Relaxed structures from a DFT study of Fe on Al's site at the threading edge (a-type) dislocation in AlN (P63mc)

They can include metastable forms and reference structures, such as a clean host or a free molecule. Learned potentials proposed many of the starting structures, and made any amorphous part.

The defect in the dipole's cell (Al339FeN340, net moment 5 μB), relaxed in r2SCAN:
680
Lattice="26.4386 0 -0.0002 1.6211 26.9622 -0.0001 0 0 9.9566" pbc="T T T"
Al 20.35 21.892 0.006
Al 23.967 21.862 0
N 8.981 9.06 1.821
N 22.189 16.234 1.841
N 20.886 19.101 1.83
N 23.497 19.086 1.829
N 18.92 0.205 1.899
N 22.188 0.178 1.899
N 15.62 0.347 1.9
N 25.484 0.267 1.898
N 2.37 0.424 1.897
N 12.297 0.541 1.9
N 5.697 0.589 1.899
N 8.996 0.65 1.901
N 20.569 2.832 1.895
N 23.808 2.845 1.895
N 0.642 2.942 1.896
N 17.324 2.904 1.897
N 3.959 3.104 1.898
N 14.033 3.061 1.899
N 7.323 3.303 1.901
N 10.679 3.28 1.901
N 19.007 5.522 1.892
N 22.189 5.488 1.891
N 25.38 5.533 1.892
N 15.803 5.635 1.897
N 2.167 5.656 1.897
N 12.528 5.842 1.905
N 5.464 5.871 1.906
N 8.983 6.245 1.931
N 20.658 8.191 1.882
N 23.725 8.192 1.882
N 17.613 8.284 1.883
N 26.778 8.289 1.882
N 3.334 8.477 1.879
N 14.625 8.463 1.881
N 11.751 8.736 1.858
N 6.205 8.763 1.856
N 22.191 10.886 1.873
N 19.209 10.954 1.874
N 25.176 10.952 1.874
N 1.681 11.141 1.877
N 16.269 11.14 1.877
N 4.585 11.387 1.871
N 13.367 11.374 1.872
N 7.483 11.627 1.857
N 10.477 11.62 1.858
N 20.715 13.609 1.863
N 23.665 13.603 1.862
N 17.804 13.815 1.874
N 26.579 13.805 1.872
N 3.05 14.043 1.875
N 14.896 14.043 1.876
N 5.981 14.247 1.871
N 11.971 14.244 1.871
N 8.978 14.315 1.869
N 25.055 16.448 1.863
N 19.325 16.468 1.865
N 1.511 16.704 1.876
N 16.43 16.717 1.877
N 4.459 16.892 1.877
N 13.486 16.897 1.877
N 7.463 16.989 1.876
N 10.488 16.991 1.877
N 18.064 19.374 1.876
N 26.308 19.351 1.874
N 2.841 19.523 1.88
N 15.095 19.542 1.881
N 5.891 19.635 1.882
N 12.054 19.646 1.883
N 8.975 19.678 1.883
N 20.318 21.875 1.891
N 24.017 21.853 1.891
N 17.013 22.092 1.898
N 27.338 22.051 1.897
N 4.159 22.212 1.892
N 13.774 22.248 1.893
N 7.376 22.306 1.891
N 10.573 22.32 1.891
N 22.169 24.46 1.905
N 18.834 24.597 1.903
N 25.506 24.551 1.903
N 2.403 24.721 1.897
N 15.51 24.793 1.899
N 5.707 24.876 1.895
N 12.231 24.93 1.897
N 8.976 24.958 1.896
Al 22.187 17.972 2.444
Fe 22.181 20.731 2.387
Al 18.934 2.013 2.474
Al 22.188 1.985 2.474
Al 25.461 2.066 2.475
Al 2.33 2.218 2.476
Al 15.651 2.151 2.475
Al 12.326 2.35 2.476
Al 5.668 2.394 2.476
Al 8.998 2.467 2.476
Al 20.59 4.63 2.476
Al 23.792 4.643 2.477
Al 0.58 4.736 2.478
Al 17.381 4.703 2.477
Al 3.854 4.894 2.48
Al 14.13 4.857 2.48
Al 7.223 5.099 2.497
Al 10.788 5.072 2.502
Al 19.105 7.319 2.479
Al 22.191 7.283 2.478
Al 25.282 7.328 2.479
Al 1.909 7.448 2.482
Al 16.05 7.43 2.482
Al 4.902 7.636 2.484
Al 13.061 7.614 2.484
Al 7.718 7.941 2.493
Al 10.229 7.918 2.49
Al 20.681 9.981 2.477
Al 23.702 9.982 2.477
Al 17.684 10.08 2.479
Al 26.704 10.084 2.478
Al 3.216 10.276 2.477
Al 14.738 10.264 2.477
Al 6.114 10.537 2.474
Al 11.839 10.517 2.473
Al 8.978 10.76 2.472
Al 19.208 12.738 2.475
Al 22.189 12.663 2.473
Al 25.173 12.734 2.474
Al 1.665 12.937 2.475
Al 16.283 12.938 2.475
Al 4.576 13.175 2.475
Al 13.373 13.166 2.475
Al 7.495 13.378 2.477
Al 10.459 13.373 2.477
Al 20.701 15.372 2.469
Al 23.674 15.365 2.469
Al 17.807 15.606 2.473
Al 26.575 15.594 2.473
Al 3.041 15.836 2.475
Al 14.904 15.839 2.476
Al 5.986 16.022 2.477
Al 11.964 16.02 2.477
Al 8.976 16.086 2.477
Al 24.971 18.229 2.464
Al 19.405 18.253 2.466
Al 1.409 18.497 2.475
Al 16.527 18.513 2.476
Al 4.396 18.677 2.476
Al 13.546 18.684 2.476
Al 7.444 18.771 2.476
Al 10.506 18.773 2.476
Al 18.595 21.117 2.453
Al 25.749 21.087 2.45
Al 2.583 21.295 2.467
Al 15.342 21.318 2.469
Al 5.794 21.417 2.472
Al 12.151 21.43 2.472
Al 8.977 21.463 2.473
Al 23.863 23.641 2.465
Al 20.47 23.662 2.465
Al 27.218 23.835 2.47
Al 17.124 23.881 2.47
Al 4.091 23.998 2.472
Al 13.838 24.039 2.473
Al 7.358 24.096 2.473
Al 10.595 24.111 2.474
Al 22.17 26.287 2.471
Al 18.866 26.404 2.473
Al 25.473 26.355 2.473
Al 2.361 26.513 2.474
Al 15.544 26.595 2.473
Al 5.684 26.671 2.473
Al 12.248 26.733 2.474
Al 8.977 26.759 2.474
N 7.688 7.846 4.344
N 10.261 7.83 4.344
N 8.977 10.73 4.33
N 20.689 15.343 4.344
N 23.684 15.337 4.344
N 22.186 17.91 4.305
N 19.412 18.226 4.347
N 24.966 18.199 4.343
N 18.933 2.033 4.386
N 22.19 2.005 4.385
N 25.462 2.09 4.385
N 2.331 2.247 4.386
N 15.649 2.174 4.388
N 5.672 2.422 4.391
N 12.32 2.376 4.392
N 8.997 2.491 4.392
N 20.591 4.642 4.38
N 17.385 4.715 4.382
N 23.792 4.657 4.38
N 0.576 4.753 4.382
N 3.849 4.915 4.386
N 14.133 4.875 4.387
N 7.234 5.128 4.394
N 10.767 5.107 4.394
N 19.11 7.316 4.372
N 22.191 7.284 4.371
N 25.278 7.327 4.371
N 1.894 7.439 4.369
N 16.064 7.419 4.37
N 4.869 7.61 4.363
N 13.092 7.587 4.365
N 20.678 9.97 4.365
N 23.704 9.972 4.365
N 17.678 10.063 4.366
N 26.709 10.069 4.365
N 14.733 10.243 4.367
N 3.22 10.255 4.366
N 6.118 10.508 4.354
N 11.835 10.488 4.356
N 22.189 12.647 4.357
N 19.195 12.717 4.36
N 25.186 12.715 4.359
N 1.68 12.916 4.364
N 16.269 12.916 4.365
N 13.36 13.143 4.364
N 4.59 13.153 4.363
N 7.502 13.358 4.353
N 10.451 13.353 4.354
N 17.797 15.585 4.361
N 26.585 15.573 4.359
N 3.05 15.817 4.366
N 14.895 15.819 4.367
N 5.992 16.008 4.364
N 11.956 16.006 4.364
N 8.976 16.075 4.363
N 1.399 18.483 4.368
N 16.537 18.497 4.369
N 4.392 18.671 4.372
N 13.55 18.676 4.372
N 7.443 18.769 4.372
N 10.507 18.77 4.372
N 18.625 21.122 4.397
N 25.716 21.093 4.397
N 2.568 21.306 4.387
N 15.356 21.326 4.387
N 5.789 21.429 4.381
N 12.157 21.439 4.382
N 8.977 21.473 4.38
N 20.48 23.684 4.392
N 23.849 23.661 4.391
N 17.126 23.903 4.389
N 27.214 23.86 4.387
N 4.09 24.022 4.385
N 7.359 24.117 4.384
N 10.596 24.13 4.384
N 13.839 24.058 4.386
N 22.169 26.31 4.39
N 18.864 26.426 4.39
N 25.473 26.377 4.389
N 2.362 26.542 4.387
N 15.54 26.62 4.389
N 5.687 26.7 4.387
N 8.978 26.783 4.387
N 12.245 26.756 4.388
N 22.181 20.732 4.49
Al 12.539 5.849 4.94
Al 5.448 5.879 4.939
Al 8.979 6.302 4.862
Al 8.98 9.001 4.942
Al 18.917 0.23 4.963
Al 22.189 0.203 4.963
Al 25.486 0.295 4.963
Al 15.616 0.372 4.963
Al 2.372 0.454 4.963
Al 5.698 0.614 4.962
Al 12.294 0.565 4.961
Al 8.996 0.671 4.96
Al 17.324 2.924 4.962
Al 20.569 2.851 4.963
Al 23.809 2.867 4.962
Al 0.642 2.967 4.962
Al 3.958 3.131 4.96
Al 14.032 3.085 4.96
Al 7.323 3.328 4.953
Al 10.678 3.307 4.953
Al 19.011 5.532 4.961
Al 22.189 5.499 4.962
Al 25.376 5.545 4.96
Al 15.813 5.644 4.957
Al 2.156 5.668 4.956
Al 20.659 8.188 4.964
Al 23.724 8.191 4.964
Al 17.616 8.277 4.965
Al 26.775 8.284 4.964
Al 14.631 8.446 4.965
Al 3.328 8.462 4.964
Al 6.209 8.726 4.956
Al 11.747 8.701 4.956
Al 19.202 10.941 4.966
Al 22.191 10.876 4.965
Al 25.182 10.939 4.965
Al 1.69 11.123 4.965
Al 16.26 11.121 4.965
Al 4.596 11.364 4.963
Al 13.355 11.351 4.963
Al 7.494 11.598 4.961
Al 10.465 11.591 4.961
Al 20.708 13.59 4.964
Al 23.672 13.585 4.964
Al 17.792 13.794 4.964
Al 26.592 13.785 4.963
Al 3.065 14.021 4.964
Al 14.882 14.02 4.965
Al 5.994 14.227 4.965
Al 11.958 14.223 4.965
Al 8.978 14.299 4.964
Al 22.189 16.206 4.954
Al 19.325 16.443 4.961
Al 25.055 16.423 4.961
Al 1.515 16.684 4.966
Al 16.426 16.695 4.966
Al 4.465 16.877 4.968
Al 13.481 16.881 4.968
Al 7.465 16.98 4.967
Al 10.485 16.981 4.967
Al 20.934 19.041 4.983
Al 23.453 19.017 4.984
Al 18.099 19.348 4.973
Al 26.271 19.325 4.972
Al 2.823 19.514 4.971
Al 15.112 19.531 4.972
Al 5.886 19.634 4.969
Al 12.059 19.643 4.969
Al 8.975 19.678 4.968
Al 20.356 21.897 5.004
Al 23.966 21.87 4.997
Al 17.026 22.108 4.97
Al 27.323 22.07 4.97
Al 4.153 22.228 4.967
Al 7.375 22.32 4.966
Al 10.575 22.332 4.966
Al 13.78 22.26 4.967
Al 22.168 24.492 4.964
Al 18.832 24.617 4.966
Al 25.505 24.572 4.966
Al 2.403 24.748 4.965
Al 15.509 24.815 4.965
Al 5.709 24.9 4.965
Al 12.23 24.949 4.964
Al 8.977 24.977 4.964
N 11.751 8.736 6.836
N 6.205 8.763 6.834
N 8.981 9.06 6.8
N 4.584 11.387 6.849
N 7.483 11.627 6.836
N 10.477 11.62 6.836
N 20.716 13.609 6.841
N 23.665 13.603 6.84
N 5.981 14.247 6.849
N 11.972 14.244 6.85
N 8.978 14.315 6.847
N 22.189 16.231 6.812
N 19.33 16.472 6.843
N 25.051 16.452 6.841
N 20.904 19.13 6.835
N 23.482 19.113 6.832
N 26.302 19.35 6.85
N 18.92 0.206 6.878
N 22.188 0.178 6.877
N 15.622 0.345 6.878
N 25.483 0.265 6.877
N 2.369 0.423 6.876
N 12.298 0.54 6.878
N 5.697 0.589 6.877
N 8.996 0.65 6.879
N 20.569 2.832 6.873
N 23.808 2.845 6.873
N 0.641 2.942 6.874
N 17.324 2.904 6.875
N 3.958 3.104 6.876
N 14.033 3.061 6.877
N 7.323 3.302 6.88
N 10.68 3.28 6.88
N 19.007 5.522 6.87
N 22.189 5.488 6.869
N 25.38 5.533 6.87
N 15.803 5.635 6.876
N 2.167 5.656 6.875
N 12.528 5.842 6.884
N 5.464 5.871 6.884
N 8.983 6.245 6.91
N 20.658 8.191 6.86
N 23.725 8.192 6.86
N 17.613 8.284 6.861
N 26.778 8.289 6.861
N 3.334 8.477 6.858
N 14.625 8.463 6.859
N 22.191 10.886 6.851
N 19.209 10.955 6.853
N 25.176 10.952 6.852
N 1.68 11.142 6.855
N 16.269 11.141 6.856
N 13.367 11.375 6.851
N 17.806 13.817 6.852
N 26.578 13.807 6.851
N 3.05 14.043 6.854
N 14.897 14.043 6.855
N 1.51 16.705 6.854
N 16.432 16.717 6.856
N 4.459 16.892 6.855
N 13.487 16.897 6.856
N 7.463 16.989 6.855
N 10.488 16.991 6.855
N 18.07 19.374 6.852
N 2.837 19.522 6.859
N 15.099 19.542 6.86
N 5.89 19.635 6.86
N 12.055 19.646 6.861
N 8.975 19.678 6.861
N 23.948 21.836 6.889
N 20.382 21.859 6.89
N 27.327 22.05 6.875
N 17.023 22.09 6.877
N 4.157 22.211 6.871
N 13.777 22.247 6.872
N 7.375 22.306 6.869
N 10.574 22.32 6.869
N 22.169 24.468 6.881
N 25.499 24.543 6.881
N 18.84 24.59 6.881
N 2.401 24.719 6.876
N 15.512 24.792 6.877
N 5.707 24.875 6.874
N 12.232 24.929 6.875
N 8.976 24.958 6.874
Al 22.194 20.658 7.339
Al 20.702 15.371 7.448
Al 23.673 15.364 7.448
Al 22.187 17.958 7.426
Al 24.963 18.234 7.442
Al 19.415 18.26 7.443
Al 18.614 21.113 7.429
Al 25.732 21.082 7.428
Al 2.578 21.294 7.445
Al 15.347 21.318 7.446
Al 5.793 21.417 7.45
Al 23.848 23.637 7.445
Al 20.482 23.658 7.444
Al 27.215 23.834 7.449
Al 17.128 23.88 7.449
Al 18.934 2.014 7.453
Al 22.189 1.985 7.453
Al 25.46 2.065 7.454
Al 2.329 2.218 7.454
Al 15.652 2.15 7.454
Al 12.327 2.349 7.454
Al 5.668 2.394 7.454
Al 8.998 2.467 7.454
Al 20.59 4.63 7.455
Al 23.792 4.643 7.455
Al 0.579 4.736 7.456
Al 17.381 4.703 7.455
Al 3.854 4.894 7.458
Al 14.13 4.857 7.458
Al 7.223 5.099 7.475
Al 10.788 5.072 7.481
Al 19.105 7.319 7.458
Al 22.191 7.283 7.457
Al 25.283 7.328 7.458
Al 1.909 7.448 7.46
Al 16.05 7.43 7.46
Al 4.902 7.636 7.462
Al 13.061 7.614 7.462
Al 7.718 7.941 7.471
Al 10.229 7.918 7.468
Al 20.681 9.981 7.455
Al 23.702 9.982 7.455
Al 17.684 10.08 7.457
Al 26.703 10.084 7.457
Al 3.215 10.276 7.456
Al 14.739 10.265 7.456
Al 6.114 10.537 7.452
Al 11.839 10.517 7.452
Al 8.978 10.76 7.45
Al 19.208 12.738 7.453
Al 22.189 12.662 7.451
Al 25.173 12.734 7.453
Al 1.664 12.938 7.453
Al 16.284 12.94 7.453
Al 4.576 13.175 7.453
Al 13.374 13.166 7.453
Al 7.495 13.378 7.455
Al 10.459 13.373 7.455
Al 17.81 15.61 7.452
Al 26.572 15.596 7.451
Al 3.039 15.836 7.454
Al 14.906 15.839 7.454
Al 5.985 16.022 7.455
Al 11.964 16.021 7.456
Al 8.976 16.086 7.456
Al 1.405 18.498 7.453
Al 16.532 18.514 7.454
Al 4.395 18.677 7.454
Al 13.548 18.684 7.455
Al 7.443 18.771 7.454
Al 10.507 18.773 7.454
Al 12.152 21.43 7.451
Al 8.977 21.463 7.451
Al 4.09 23.997 7.451
Al 13.84 24.038 7.451
Al 7.358 24.096 7.451
Al 10.596 24.111 7.452
Al 22.17 26.289 7.45
Al 18.868 26.401 7.451
Al 25.471 26.351 7.451
Al 2.36 26.511 7.452
Al 15.545 26.594 7.452
Al 5.684 26.671 7.452
Al 12.248 26.732 7.452
Al 8.977 26.759 7.452
N 19.11 7.316 9.35
N 22.191 7.284 9.35
N 25.278 7.327 9.349
N 1.894 7.439 9.348
N 16.064 7.419 9.349
N 4.869 7.61 9.342
N 13.092 7.587 9.343
N 7.688 7.846 9.322
N 10.261 7.83 9.322
N 20.678 9.97 9.343
N 23.704 9.972 9.343
N 17.678 10.063 9.344
N 26.709 10.069 9.344
N 14.733 10.243 9.345
N 3.22 10.255 9.344
N 6.118 10.508 9.333
N 11.835 10.488 9.334
N 8.977 10.73 9.308
N 22.189 12.646 9.335
N 19.195 12.717 9.338
N 25.186 12.714 9.337
N 1.679 12.916 9.342
N 16.269 12.916 9.343
N 13.36 13.143 9.342
N 4.59 13.153 9.341
N 7.502 13.358 9.331
N 10.451 13.353 9.332
N 20.69 15.342 9.324
N 23.684 15.335 9.323
N 17.798 15.586 9.339
N 26.584 15.573 9.337
N 3.05 15.818 9.344
N 14.895 15.819 9.345
N 5.992 16.008 9.342
N 11.957 16.006 9.342
N 8.976 16.075 9.341
N 22.186 17.898 9.279
N 19.411 18.225 9.32
N 24.967 18.198 9.317
N 1.399 18.483 9.347
N 16.537 18.497 9.348
N 4.392 18.671 9.35
N 7.443 18.769 9.35
N 10.507 18.77 9.35
N 18.933 2.033 9.365
N 22.19 2.004 9.364
N 25.462 2.09 9.363
N 2.331 2.247 9.364
N 15.649 2.174 9.366
N 5.672 2.422 9.369
N 12.32 2.376 9.37
N 8.997 2.491 9.37
N 20.591 4.642 9.358
N 17.385 4.715 9.361
N 23.792 4.657 9.358
N 0.576 4.753 9.36
N 3.849 4.915 9.365
N 14.133 4.875 9.366
N 7.234 5.128 9.373
N 10.767 5.107 9.372
N 13.55 18.676 9.35
N 22.192 20.715 9.389
N 18.622 21.118 9.368
N 25.72 21.089 9.367
N 2.568 21.306 9.364
N 15.356 21.326 9.364
N 5.789 21.429 9.359
N 12.156 21.439 9.36
N 8.977 21.473 9.358
N 20.481 23.686 9.37
N 23.848 23.662 9.37
N 17.127 23.903 9.367
N 27.214 23.86 9.366
N 4.09 24.022 9.363
N 7.359 24.117 9.362
N 10.596 24.13 9.362
N 13.839 24.058 9.364
N 22.169 26.309 9.37
N 18.864 26.425 9.368
N 25.473 26.376 9.366
N 2.362 26.542 9.365
N 15.54 26.62 9.367
N 5.687 26.7 9.365
N 8.978 26.783 9.365
N 12.245 26.756 9.366
Al 8.978 6.302 9.84
Al 18.917 0.229 9.941
Al 22.19 0.203 9.941
Al 25.486 0.294 9.941
Al 15.616 0.372 9.941
Al 2.372 0.454 9.941
Al 5.698 0.614 9.94
Al 12.294 0.565 9.94
Al 8.996 0.671 9.939
Al 17.323 2.924 9.94
Al 20.569 2.851 9.941
Al 23.81 2.866 9.94
Al 0.642 2.967 9.94
Al 3.958 3.131 9.938
Al 14.032 3.085 9.938
Al 7.323 3.328 9.932
Al 10.678 3.307 9.931
Al 19.011 5.531 9.939
Al 22.189 5.499 9.94
Al 25.376 5.545 9.939
Al 15.813 5.643 9.935
Al 2.156 5.668 9.934
Al 12.539 5.849 9.919
Al 5.448 5.879 9.917
Al 20.659 8.188 9.942
Al 23.724 8.19 9.942
Al 17.616 8.277 9.943
Al 26.775 8.284 9.942
Al 14.631 8.446 9.943
Al 3.328 8.462 9.943
Al 6.209 8.726 9.934
Al 11.747 8.701 9.934
Al 8.98 9.001 9.92
Al 19.202 10.94 9.944
Al 22.191 10.875 9.943
Al 25.182 10.939 9.944
Al 1.69 11.123 9.943
Al 16.26 11.121 9.943
Al 4.596 11.364 9.941
Al 13.355 11.351 9.941
Al 7.494 11.598 9.939
Al 10.465 11.591 9.939
Al 20.707 13.589 9.943
Al 23.672 13.584 9.943
Al 17.792 13.794 9.941
Al 26.592 13.785 9.941
Al 3.065 14.021 9.943
Al 14.882 14.02 9.943
Al 5.994 14.227 9.943
Al 11.958 14.223 9.943
Al 8.978 14.299 9.942
Al 22.189 16.203 9.939
Al 19.326 16.444 9.939
Al 25.054 16.425 9.939
Al 1.515 16.684 9.944
Al 16.426 16.695 9.944
Al 4.464 16.877 9.946
Al 13.481 16.881 9.946
Al 7.465 16.98 9.945
Al 10.485 16.981 9.945
Al 20.939 19.043 9.942
Al 23.448 19.023 9.943
Al 2.823 19.514 9.949
Al 15.112 19.531 9.949
Al 5.886 19.634 9.947
Al 12.059 19.643 9.947
Al 8.975 19.678 9.946
Al 17.025 22.107 9.947
Al 27.323 22.069 9.946
Al 4.153 22.228 9.945
Al 7.375 22.32 9.944
Al 10.575 22.332 9.944
Al 13.78 22.259 9.945
Al 22.168 24.49 9.944
Al 18.832 24.617 9.945
Al 25.504 24.571 9.944
Al 2.403 24.748 9.944
Al 15.509 24.815 9.943
Al 5.709 24.9 9.943
Al 12.23 24.949 9.942
Al 8.977 24.977 9.942
Al 18.101 19.346 9.951
Al 26.269 19.324 9.95
